Relaxed structures: TaN on amorphous Al2O3

The learned potential PET-MAD made the oxide and the electrode by melting and quenching. DFT then relaxed the atoms toward forces of 0.1 eV/Å.

A periodic stack of oxide and electrode (Al58N53O87Ta52), relaxed in r2SCAN:
250
Lattice="10.5 0 0 0 10.5 0 0 0 28.4621" pbc="T T T"
O 8.985 2.663 0.062
Al 1.757 3.21 0.231
O 0.965 6.793 0.16
O 4.536 10.365 0.259
O 9.194 6.009 0.424
O 9.022 8.523 0.351
O 6.579 6.967 0.467
Al 8.676 10.358 0.473
O 3.45 2.674 0.562
Al 4.772 1.478 0.735
O 1.201 1.533 1.031
O 0.299 4.06 1.066
Al 5.289 5.945 1.134
O 2.192 9.125 1.301
O 3.657 6.52 1.41
Al 7.714 7.926 1.391
Al 0.114 5.793 1.554
O 9.381 0.842 1.808
Al 9.484 2.672 1.783
O 7.363 9.595 1.756
O 5.787 1.338 2.199
O 7.997 3.493 2.489
Al 0.579 0.904 2.596
O 5.93 5.164 2.553
O 1.243 6.386 2.812
Al 2.946 6.574 3.001
O 7.502 7.155 2.998
Al 2.138 9.419 2.951
Al 6.592 10.47 3.001
Al 7.772 5.241 3.107
Al 6.668 2.538 3.157
O 9.524 5.615 3.151
O 0.047 2.453 3.332
O 2.405 0.618 3.419
O 0.374 9.746 3.393
O 3.432 5.161 3.912
O 2.927 8.134 3.884
O 7.409 1.161 4.08
O 5.358 3.114 4.147
Al 5.237 4.903 4.248
O 5.916 9.355 4.237
Al 0.249 6.208 4.287
Al 6.62 7.696 4.411
O 7.237 4.822 4.76
O 5.343 6.603 4.924
Al 0.29 3.057 4.97
Al 0.147 9.44 5.109
Al 2.568 0.927 5.163
O 0.876 4.783 5.165
O 0.514 7.691 5.261
Al 2.684 4.786 5.521
O 1.798 2.417 5.569
O 4.31 1.001 5.708
Al 2.483 8.178 5.659
Al 7.976 1.271 5.761
Al 5.098 2.646 5.844
O 9.199 2.727 5.762
O 7.638 7.758 5.842
O 1.785 9.873 5.76
Al 5.255 9.99 5.873
O 9.261 10.221 5.911
Al 7.927 3.979 6.173
O 4.213 4.135 6.157
O 2.869 6.487 6.243
O 4.206 8.642 6.329
O 6.792 2.588 6.402
Al 4.594 6.89 6.534
O 6.835 10.43 6.579
Al 8.081 9.205 6.786
O 8.367 5.196 7.311
Al 7.572 6.709 7.39
O 5.827 6.515 7.705
O 8.197 8.196 8.198
N 4.096 10.348 9.185
N 0.679 1.099 9.549
N 3.357 6.769 9.551
N 6.091 2.017 9.707
Ta 5.385 6.384 9.816
N 2.856 2.838 9.874
N 5.875 8.492 9.885
N 0.783 5.147 10.042
N 1.855 9.218 10.149
Ta 2.666 0.745 10.218
Ta 2.926 4.832 10.205
Ta 5.737 10.482 10.222
Ta 0.76 2.954 10.268
N 4.97 4.576 10.312
N 7.476 6.204 10.322
N 9.129 3.306 10.431
N 9.832 7.878 10.443
Ta 7.869 8.411 10.354
N 8.027 10.416 10.408
Ta 9.277 5.258 10.506
Ta 1.292 7.314 10.469
Ta 3.813 8.589 10.676
Ta 0.028 10.007 10.713
Ta 7.712 1.901 10.77
Ta 4.753 2.747 10.972
N 5.204 6.882 11.739
N 9.912 0.913 12.032
N 6.164 0.891 12.147
N 2.565 7.273 12.091
N 3.329 1.761 12.22
N 1.035 3.231 12.264
Ta 1.047 5.34 12.392
Ta 7.082 6.323 12.45
N 9.288 5.203 12.483
N 7.557 8.393 12.474
Ta 9.48 2.859 12.744
Ta 9.67 7.626 12.715
Ta 4.339 0.007 12.798
Ta 8.301 10.331 12.788
Ta 1.405 1.265 12.855
Ta 1.637 8.707 13.261
Ta 4.284 7.388 13.351
Ta 6.396 2.547 13.484
Ta 3.151 3.677 13.463
N 6.779 4.655 13.56
N 0.724 6.848 13.936
N 10.075 9.197 14.062
N 2.44 0.029 14.162
N 3.651 5.651 14.243
N 10.313 1.675 14.312
N 4.987 9.098 14.342
N 8.454 6.81 14.375
Ta 6.994 8.183 14.65
Ta 8.581 4.723 14.671
N 4.639 3.163 14.87
N 7.718 10.133 14.886
Ta 5.462 5.097 15.017
Ta 8.319 1.651 15.143
Ta 0.779 3.182 15.272
Ta 1.962 6.094 15.331
Ta 0.473 0.045 15.399
Ta 3.323 1.561 15.414
Ta 3.162 9.047 15.64
Ta 5.77 0.043 15.718
Ta 10.021 7.67 15.7
N 5.939 6.979 15.869
N 9.377 3.531 16.095
N 3.209 7.29 16.631
Ta 5.693 2.668 16.793
N 2.098 10.459 16.775
N 5.462 4.8 17.029
N 8.198 7.757 17.035
N 7.301 1.342 17.068
Ta 7.417 5.894 17.101
Ta 8.068 9.781 17.186
N 3.649 2.193 17.373
Ta 10.491 4.985 17.386
Ta 9.315 2.118 17.6
Ta 5.165 7.857 17.556
N 0.516 7.447 17.651
Ta 1.525 1.864 17.759
Ta 4.03 0.076 17.904
N 5.997 9.711 17.933
Ta 0.579 9.683 18.165
Ta 2.615 7.357 18.563
Ta 9.373 7.306 18.738
N 9.242 9.489 18.798
N 5.947 3.071 18.919
Ta 5.298 5.025 18.955
Ta 6.412 1.208 19.259
Ta 3.899 2.559 19.325
N 7.323 5.621 19.303
N 4.47 6.888 19.27
N 2.279 9.121 19.282
N 10.224 5.521 19.445
N 8.535 2.049 19.502
Ta 8.743 4.14 19.576
N 1.839 2.326 19.805
Ta 1.42 4.386 19.84
N 4.538 0.611 19.97
N 3.501 4.447 20.026
Ta 2.4 0.33 20.289
Ta 10.434 1.676 20.324
O 2.015 6.444 20.534
O 9.777 7.736 20.916
N 10.312 3.526 21.044
Al 7.009 6.069 21.065
O 6.341 2.166 21.299
Al 3.763 5.974 21.297
N 0.825 0.364 21.416
O 5.524 5.184 21.506
O 7.086 7.781 21.456
Al 0.757 7.086 21.65
O 7.946 4.712 21.878
Al 8.668 8.613 21.993
O 8.08 10.241 21.965
O 4.248 7.591 22.273
Al 6.825 0.833 22.372
Al 6.361 3.665 22.378
Al 9.614 4.378 22.495
Al 5.772 8.403 22.552
O 0.256 5.687 22.734
O 2.96 5.584 22.917
O 1.475 8.041 22.943
O 5.501 10.16 22.898
O 7.227 2.12 23.546
O 4.569 2.273 23.636
O 9.188 8.006 23.635
Al 3.064 7.327 23.7
Al 1.56 5.255 23.91
O 6.578 7.622 23.927
O 6.115 4.385 24.049
Al 4.464 0.436 24.14
O 9.564 3.696 24.069
Al 0.3 7.87 24.492
O 1.709 3.638 24.616
Al 5.969 6.06 24.595
O 2.792 0.982 24.681
Al 8.492 2.51 24.69
Al 3.194 2.712 24.725
O 3.49 9.033 24.806
O 1.615 6.688 24.945
Al 5.809 2.679 24.995
O 4.357 6.627 25.006
Al 8.036 7.895 25.109
O 0.539 9.571 25.101
O 9.824 1.585 25.384
Al 2.164 10.064 25.437
O 5.571 0.807 25.468
O 8.057 9.7 25.551
Al 0.348 3.135 25.739
O 7.142 6.409 25.919
Al 9.65 10.387 25.888
O 7.325 2.694 25.962
O 4.312 3.282 25.972
O 9.64 7.578 26.109
Al 4.384 8.025 26.059
Al 6.585 10.274 26.496
O 10.19 4.465 26.594
O 5.814 8.747 26.587
O 1.304 2.37 27.095
O 2.214 10.244 27.185
Al 6.746 5.858 27.508
O 3.364 7.806 27.492
O 10.016 0.008 27.613
Al 7.368 2.543 27.734
Al 4.258 3.711 27.717
O 7.421 0.613 27.834
O 7.551 4.41 27.827
Al 9.944 7.332 27.835
Al 1.014 0.827 27.913
O 2.615 4.67 27.943
Al 9.303 4.372 28.036
O 5.092 5.293 27.954
O 5.685 2.611 28.204
Al 2.641 6.386 28.289
Al 3.198 9.374 28.407

A periodic stack of oxide and electrode (Al58N53O87Ta52), relaxed in r2SCAN:
250
Lattice="10.5 0 0 0 10.5 0 0 0 27.6827" pbc="T T T"
O 9.802 1.088 0.024
O 2.289 1.958 0.33
O 6.991 2.604 0.317
O 6.712 7.693 0.51
O 2.065 10.013 0.643
Al 2.07 8.122 0.709
Al 8.143 1.337 0.839
O 3.97 8.213 0.964
Al 0.195 10.11 0.958
O 4.963 3.801 1.06
Al 6.784 4.318 1.123
O 0.137 3.332 1.159
Al 1.276 4.822 1.253
O 2.103 6.485 1.444
O 0.455 8.444 1.693
Al 2.294 0.973 1.763
O 10.246 5.553 1.973
O 6.432 5.781 2.238
Al 7.058 7.414 2.279
O 8.513 0.866 2.444
Al 9.567 3.968 2.381
O 0.709 0.638 2.482
Al 3.97 3.512 2.49
O 7.83 3.896 2.484
O 2.465 4.401 2.642
Al 10.359 7.137 2.708
Al 4.351 8.398 2.72
O 3.557 1.764 2.845
O 6.082 8.703 3.027
Al 2.569 6.141 3.102
O 8.645 7.503 3.099
Al 9.843 1.202 3.51
O 3.952 6.975 3.583
O 3.572 9.693 3.706
O 9.935 2.972 3.786
O 4.974 4.109 3.837
Al 6.716 4.776 3.79
O 1.146 6.773 3.952
Al 4.108 0.839 4.268
O 5.89 0.677 4.6
Al 6.334 9.436 4.661
O 9.244 5.479 4.782
O 6.75 6.31 4.823
Al 8.45 7.058 4.932
O 7.371 3.489 5.013
O 9.682 0.536 5.15
Al 9.124 3.821 5.144
Al 4.158 4.132 5.447
O 7.805 8.846 5.353
Al 3.36 9.182 5.541
O 2.633 3.277 5.576
O 5.056 8.612 5.639
Al 6.543 2.063 5.656
Al 1.005 6.954 5.723
O 9.971 7.831 5.721
O 3.309 0.482 5.846
Al 5.484 6.845 5.975
Al 9.366 9.471 5.979
O 4.943 2.662 6.054
O 4.163 5.696 6.194
O 2.312 8.026 6.273
O 10.111 3.093 6.401
Al 1.279 3.762 6.607
O 1.391 5.526 6.7
O 7.617 1.446 6.887
Al 9.448 1.417 6.991
Al 3.44 1.952 6.966
O 9.817 10.194 7.494
N 6.169 7.006 7.618
O 1.926 2.632 7.832
Ta 2.934 6.527 8.163
N 8.558 5.495 8.42
N 4.502 1.652 8.456
Ta 5.761 8.614 8.715
Ta 6.458 1.3 8.834
N 9.751 1.894 8.806
N 6.571 3.464 8.928
Ta 6.678 5.622 9.074
N 3.769 8.243 9.128
N 3.592 5.108 9.18
N 1.318 6.683 9.217
N 7.238 9.977 9.25
Ta 8.767 3.604 9.273
N 1.741 10.334 9.494
Ta 10.155 10.459 9.601
Ta 1.064 2.587 9.696
Ta 4.483 3.374 9.723
Ta 9.762 6.325 9.773
Ta 3.809 0.123 9.902
N 10.052 8.415 9.927
N 0.051 4.356 10.023
N 6.335 7.388 10.173
Ta 1.826 8.408 10.246
N 2.959 2.096 10.495
Ta 8.029 8.574 10.574
N 5.776 4.781 11.003
Ta 1.746 5.357 10.965
Ta 6.914 3.018 11.172
Ta 4.646 8.044 11.25
Ta 6.306 0.112 11.422
N 8.851 10.343 11.362
Ta 1.63 0.733 11.54
N 2.911 7.008 11.649
Ta 7.384 6.15 11.735
N 0.418 2.47 11.905
N 0.148 6.209 11.901
Ta 9.596 4.202 12.067
Ta 10.338 8.872 12.127
Ta 4.085 2.237 12.244
N 2.778 4.239 12.482
N 5.689 6.844 12.621
N 8.501 7.902 12.617
Ta 9.454 1.171 12.712
N 8.193 2.742 12.721
Ta 4.596 5.055 12.805
Ta 4.061 10.165 13.199
N 2.539 1.179 13.434
N 8.203 5.303 13.431
Ta 1.402 3.183 13.585
Ta 2.575 7.655 13.627
N 5.235 3.393 13.664
Ta 9.793 6.586 13.74
N 6.163 10.121 13.661
Ta 6.654 1.821 13.889
N 0.652 8.246 13.999
Ta 8.06 9.416 14.021
N 10.461 4.464 14.061
Ta 5.404 8.031 14.188
Ta 1.12 10.3 14.198
N 4.058 6.199 14.461
N 0.057 1.61 14.644
Ta 4.199 2.569 15.328
Ta 8.707 4.636 15.449
N 7.64 2.911 15.544
N 2.228 3.259 15.48
Ta 8.862 1.248 15.759
Ta 5.749 0.066 15.852
Ta 2.693 5.216 15.908
N 9.772 6.384 15.863
N 2.204 7.255 15.944
N 7.874 9.871 16.032
N 3.519 0.811 16.143
Ta 0.377 8.131 16.186
N 5.497 8.421 16.195
Ta 3.266 9.204 16.157
N 7.133 5.809 16.323
Ta 8.142 7.731 16.282
Ta 1.419 1.622 16.356
N 4.615 4.202 16.433
Ta 5.139 6.307 16.351
N 1.096 10.039 16.366
N 9.916 3.838 17.001
Ta 6.574 2.478 17.296
Ta 10.421 5.696 17.737
N 1.994 5.182 17.805
N 8.393 1.773 17.973
Ta 2.77 7.121 17.994
Ta 7.923 10.281 18.013
N 5.927 0.39 18.116
Ta 3.942 1.04 18.093
Ta 5.315 8.681 18.132
N 7.388 8.106 18.216
Ta 10.213 2.453 18.277
N 1.657 1.444 18.42
Ta 4.584 4.519 18.416
Ta 7.158 5.941 18.391
N 0.758 7.67 18.401
N 3.298 9.355 18.375
Ta 1.188 9.804 18.444
N 6.5 4.009 18.587
N 4.879 6.635 18.569
Ta 9.3 7.981 18.968
N 9.001 5.881 19.226
N 9.626 10.01 19.356
O 4.576 1.832 20.489
O 10.128 3.119 20.511
Al 3.179 0.477 20.568
O 1.849 9.811 20.615
O 7.532 0.917 20.699
O 7.961 8.352 20.729
O 4.498 4.523 20.795
Al 8.823 2.119 21.207
Al 8.733 9.946 21.18
Al 5.846 0.91 21.307
O 4.626 10.024 21.336
O 2.258 1.849 21.35
Al 3.629 3.08 21.408
O 9.962 0.896 21.701
Al 0.968 3 21.694
O 5.465 7.266 21.718
Al 7.31 7.173 21.779
Al 0.7 10.195 21.828
O 2.166 4.314 21.984
O 7.112 5.361 22.01
Al 5.313 5.507 21.951
O 10.087 8.875 22.089
Al 4.571 8.633 22.384
O 8.246 2.74 22.789
O 6.026 1.48 22.945
O 8.061 10.123 22.947
O 3.979 3.036 23.228
Al 8.018 4.438 23.241
O 7.878 7.509 23.399
O 1.203 0.053 23.51
O 0.559 2.845 23.463
Al 3.085 4.537 23.485
O 3.148 8.607 23.474
Al 9.152 8.792 23.619
O 4.623 5.493 23.655
Al 7.661 1.148 23.8
O 5.524 9.047 23.813
O 9.465 5.057 24.049
Al 5.042 2.078 24.348
Al 1.685 9.086 24.333
Al 0.397 1.351 24.392
Al 0.386 4.207 24.563
Al 6.824 8.244 24.636
O 0.162 8.255 24.581
O 7.154 4.55 24.794
O 1.97 5.057 24.764
O 9.251 0.936 24.9
Al 4.128 9.564 24.855
O 3.95 0.835 24.968
O 6.549 1.256 25.276
Al 5.493 5.224 25.295
O 8.204 9.049 25.354
O 6.398 6.888 25.726
O 1.339 1.651 25.839
O 4.963 3.496 25.767
Al 8.664 4.778 25.848
O 2.562 9.56 25.792
O 10.069 3.678 26.08
Al 10.45 7.76 26.254
O 5.241 9.148 26.276
Al 2.472 5.74 26.411
O 9.223 6.516 26.385
Al 8.948 10.399 26.373
O 4.204 6.194 26.484
Al 6.006 0.226 26.621
Al 2.81 0.793 26.569
O 1.564 7.256 26.789
Al 7.624 6.793 27.028
O 10.1 9.237 27.119
Al 0.711 2.681 27.269
O 1.81 4.433 27.318
Al 5.045 7.668 27.288
O 4.653 1.084 27.394
Al 5.275 2.729 27.357
O 7.509 5.062 27.354
O 7.508 0.029 27.485

A periodic stack of oxide and electrode (Al58N53O87Ta52), relaxed in r2SCAN:
250
Lattice="10.5 0 0 0 10.5 0 0 0 27.8821" pbc="T T T"
O 8.606 8.289 0.094
O 0.715 0.622 0.286
O 6.224 10.43 0.37
O 8.412 1.764 0.526
O 6.001 7.314 0.483
Al 6.881 8.783 0.681
Al 6.658 5.751 0.793
Al 9.597 7.026 0.888
Al 9.934 1.327 1.268
Al 3.528 5.885 1.296
Al 2.232 1.281 1.396
O 5.11 4.913 1.402
Al 2.061 8.56 1.604
Al 7.25 0.788 1.781
O 8.233 6.202 1.751
O 0.574 7.462 1.882
O 3.263 2.635 2.051
O 6.125 2.046 2.187
O 3.415 7.509 2.228
Al 4.97 3.288 2.342
O 7.2 9.442 2.323
O 2.284 5.084 2.377
O 2.289 10.196 2.361
O 0.724 1.915 2.466
O 8.995 0.732 2.664
Al 1.137 6.206 3.127
Al 2.585 3.498 3.504
Al 8.417 5.795 3.45
O 10.16 5.38 3.644
Al 10.186 1.215 3.856
O 4.319 4.03 3.864
O 7.459 4.447 3.947
Al 3.813 7.721 4.029
Al 7.17 8.887 3.982
Al 2.311 0.129 4.116
O 1.889 7.25 4.341
O 8.255 7.407 4.264
O 5.669 7.957 4.285
O 2.83 1.79 4.459
O 3.451 9.396 4.677
O 0.643 10.498 4.823
O 9.755 2.541 4.908
O 1.626 4.229 4.88
O 7.439 10.273 5.036
Al 10.351 4.276 5.123
Al 4.545 4.81 5.408
O 4.062 6.512 5.384
O 5.711 2.209 5.474
Al 7.434 4.207 5.679
Al 4.016 2.037 5.801
O 8.947 5.287 5.936
Al 5.724 7.17 5.949
Al 6.902 1.095 6.029
Al 8.769 7.09 5.955
O 6.097 5.304 6.138
Al 1.507 7.32 6.056
O 10.309 7.951 6.053
Al 3.724 9.589 6.43
O 3.666 3.682 6.466
Al 0.226 9.645 6.641
Al 9.679 2.277 6.727
O 7.897 2.651 6.742
O 3.672 0.719 6.843
O 7.329 7.749 6.75
O 0.263 3.615 6.911
Al 1.964 4.157 6.874
O 2.084 8.888 6.864
O 5.022 8.556 6.951
O 1.796 5.952 7.082
O 10.073 0.68 7.285
O 6.747 0.374 7.648
Al 6.544 9.063 7.823
N 0.023 8.947 8.509
N 2.261 3.976 8.744
Ta 2.072 8.864 9.032
Ta 7.136 2.071 9.104
Ta 2.178 6.014 9.183
Ta 10.383 0.194 9.549
N 9.051 3.177 9.529
N 8.601 6.364 9.45
N 1.372 1.556 9.565
Ta 4.176 3.756 9.594
N 5.257 1.658 9.795
N 6.316 4.042 9.829
N 4.022 5.789 9.794
N 3.759 9.686 9.786
N 8.167 0.55 9.941
Ta 0.523 3.429 9.925
Ta 10.143 7.525 9.955
Ta 7.148 7.506 10.262
N 0.76 5.434 10.431
Ta 5.799 10.11 10.381
Ta 3.034 0.996 10.489
Ta 8.046 4.753 10.552
N 1.784 7.764 10.725
N 3.565 3.04 11.304
Ta 3.856 7.888 11.271
Ta 8.85 1.926 11.42
Ta 5.244 5.623 11.472
Ta 8.507 9.57 11.504
N 10.255 0.365 11.581
Ta 5.853 2.82 11.713
N 0.351 2.953 11.848
N 7.201 6.305 11.99
Ta 0.987 9.272 12.02
N 2.415 0.424 12.194
N 4.869 9.412 12.178
N 3.346 5.819 12.318
Ta 1.34 6.406 12.346
N 7.979 3.581 12.395
N 8.065 0.524 12.935
Ta 8.953 7.118 12.852
Ta 6.005 0.403 13.017
Ta 2.787 3.819 13.101
Ta 6.223 7.94 13.111
Ta 9.995 4.386 13.184
Ta 0.579 1.331 13.296
Ta 7.114 4.991 13.702
Ta 3.416 9.564 13.693
N 0.025 6.279 14.036
Ta 8.04 2.283 14.089
Ta 3.832 6.572 14.175
N 1.33 10.005 14.194
N 1.926 2.479 14.344
N 4.463 0.789 14.501
N 6.624 9.458 14.453
N 7.745 6.863 14.608
Ta 8.662 9.843 14.62
Ta 5.182 2.805 14.722
N 3.61 4.533 14.816
Ta 1.06 8.064 14.759
N 9.693 1.117 14.864
N 8.77 4.154 14.995
N 6.169 4.71 15.539
Ta 2.642 0.98 15.592
Ta 0.093 2.909 15.628
N 9.83 8.469 15.73
N 6.839 1.981 15.796
Ta 9.453 6.289 15.918
Ta 5.744 10.376 16.031
Ta 6.376 6.719 16.113
Ta 2.075 5.526 16.201
Ta 3.478 8.355 16.427
N 7.921 10.209 16.497
N 0.273 4.727 16.57
N 4.182 6.385 16.558
N 3.821 2.464 16.663
N 5.55 8.524 16.79
Ta 7.63 3.998 16.927
Ta 4.629 4.361 16.877
N 1.248 1.794 17.018
N 3.727 10.437 17.175
N 9.252 2.788 17.519
Ta 9.25 9.11 17.534
Ta 7.696 1.245 17.68
N 9.825 6.901 18.002
Ta 1.31 7.585 18.026
N 6.216 3.017 18.059
Ta 4.621 1.647 18.271
N 6.059 0.223 18.398
Ta 10.458 1.436 18.449
Ta 2.284 3.43 18.382
Ta 7.776 6.677 18.442
N 0.497 9.781 18.409
Ta 10.071 4.771 18.501
N 1.742 5.561 18.475
Ta 5.741 8.564 18.712
Ta 2.493 9.999 18.701
Ta 3.802 6.088 18.779
N 7.814 8.698 18.988
N 4.074 3.945 19.097
N 8.124 4.667 19.134
N 3.29 8.162 19.13
N 2.906 1.468 19.378
Ta 6.107 4.537 19.52
N 0.525 3.213 19.607
N 5.864 6.641 19.58
O 8.74 0.946 19.784
Al 8.302 9.592 20.556
O 6.454 2.803 20.79
O 9.661 5.999 20.831
O 3.358 6.144 20.916
Al 7.893 1.838 21.045
O 2.402 9.711 20.968
O 5.209 8.604 21.138
O 9.978 9.105 21.062
Al 3.38 8.045 21.167
O 4.669 0.902 21.332
Al 2.882 1.265 21.328
Al 8.43 4.828 21.404
O 6.7 5.242 21.449
O 1.01 1.313 21.524
Al 6.306 7.054 21.486
O 7.323 0.203 21.627
O 9.016 3.111 21.617
O 7.834 8.004 21.604
Al 0.339 3.007 21.694
O 3.421 3.194 21.683
Al 9.525 7.496 21.748
Al 0.807 10.037 21.676
Al 5.07 2.555 21.81
Al 5.672 10.114 21.971
Al 2.883 4.857 22.1
O 1.085 4.623 22.377
O 3.133 7.795 22.898
O 8.657 5.414 23.146
O 0.045 7.327 23.234
O 2.933 1.039 23.278
O 5.991 6.981 23.315
O 0.653 9.936 23.41
O 5.434 2.447 23.502
Al 10.446 5.557 23.477
O 5.328 10.08 23.646
O 0.331 2.498 23.709
O 3.837 5.131 23.651
Al 1.308 1.01 23.935
Al 4.256 6.906 23.883
Al 7.244 5.963 24.195
Al 4.417 1.105 24.312
Al 4.896 3.849 24.515
Al 0.928 8.427 24.483
O 6.274 4.764 24.932
O 0.006 4.958 25.129
Al 5.52 9.242 25.211
O 3.795 2.675 25.301
Al 0.16 3.121 25.388
O 1.661 6.918 25.424
O 2.182 9.357 25.423
O 8.325 6.591 25.538
O 4.415 7.797 25.455
O 1.235 1.311 25.735
O 7.117 9.037 25.768
O 4.73 0.199 25.869
O 10.22 9.009 25.859
O 9.078 3.28 26.204
Al 8.602 8.302 26.16
Al 8.99 5.14 26.421
Al 2.84 7.89 26.39
Al 2.581 2.332 26.479
O 1.513 3.73 26.599
Al 1.318 5.574 26.582
Al 1.098 10.051 26.696
O 6.065 2.421 26.975
Al 7.66 2.925 27.275
Al 5.15 1.026 27.361
O 10.242 5.921 27.512
O 7.613 4.714 27.594
O 2.789 6.221 27.574
O 3.313 1.359 27.77
O 2.105 8.855 27.778
